Relaxed surfaces of InV2Cl6 (P2/m)

Miller indices refer to the conventional cell with roughly a = 6.3 Å, b = 10.8 Å, c = 7.1 Å, beta = 90.5°. A slab's termination, or an adsorbate's site, needn't be the most stable one. Unless it was free, the lattice is the bulk crystal's, which may come from another functional.

A (001) slab (48 Cl, 8 In and 16 V atoms), relaxed in r2SCAN+rVV10:
72
Lattice="11.071 0 0 0 12.7775 0 0 0 27.5683" pbc="T T F"
In 11.069 12.736 7.417
Cl 0 2.281 9.074
Cl 0 8.712 9.076
Cl 2.006 11.667 9.14
Cl 9.065 11.668 9.14
Cl 5.535 11.773 9.146
Cl 3.676 2.123 9.151
Cl 7.395 2.123 9.151
Cl 1.987 5.264 9.188
Cl 9.084 5.263 9.186
Cl 5.536 5.378 9.164
Cl 3.652 8.502 9.151
Cl 7.419 8.502 9.151
V 3.682 0.024 10.512
V 7.389 0.025 10.512
V 1.792 3.221 10.501
V 9.28 3.221 10.501
V 3.644 6.389 10.509
V 7.428 6.389 10.508
V 1.755 9.58 10.496
In 5.536 9.576 10.529
V 9.317 9.58 10.497
In 5.535 3.226 10.552
Cl 5.535 1.018 11.897
Cl 2.075 1.181 11.864
Cl 8.996 1.181 11.864
Cl 3.647 4.306 11.906
Cl 7.425 4.305 11.905
Cl 5.536 7.399 11.884
Cl 2.073 7.589 11.891
Cl 8.997 7.589 11.892
Cl 0 10.438 11.936
Cl 3.641 10.704 11.863
Cl 7.43 10.704 11.863
Cl 0 3.979 11.953
In 0 6.421 13.744
In 0 0.081 13.825
Cl 0 2.522 15.615
Cl 0 8.84 15.633
Cl 3.647 2.195 15.662
Cl 7.425 2.196 15.664
Cl 2.075 5.32 15.704
Cl 8.996 5.32 15.704
Cl 5.535 5.483 15.671
Cl 3.641 8.575 15.705
Cl 7.43 8.574 15.705
Cl 2.073 11.69 15.677
Cl 8.997 11.69 15.677
Cl 5.536 11.88 15.685
In 5.535 3.275 17.016
In 5.536 9.703 17.039
V 3.644 0.112 17.06
V 7.428 0.112 17.06
V 1.792 3.28 17.067
V 9.28 3.28 17.068
V 3.682 6.477 17.057
V 7.389 6.477 17.057
V 1.755 9.699 17.072
V 9.317 9.699 17.072
Cl 5.536 1.123 18.405
Cl 1.987 1.238 18.381
Cl 9.084 1.238 18.382
Cl 3.676 4.379 18.417
Cl 7.395 4.379 18.417
Cl 5.535 7.506 18.422
Cl 2.006 7.612 18.428
Cl 9.065 7.611 18.429
Cl 3.652 10.776 18.418
Cl 7.419 10.777 18.418
Cl 0 4.22 18.494
Cl 0 10.567 18.492
In 11.069 6.543 20.151
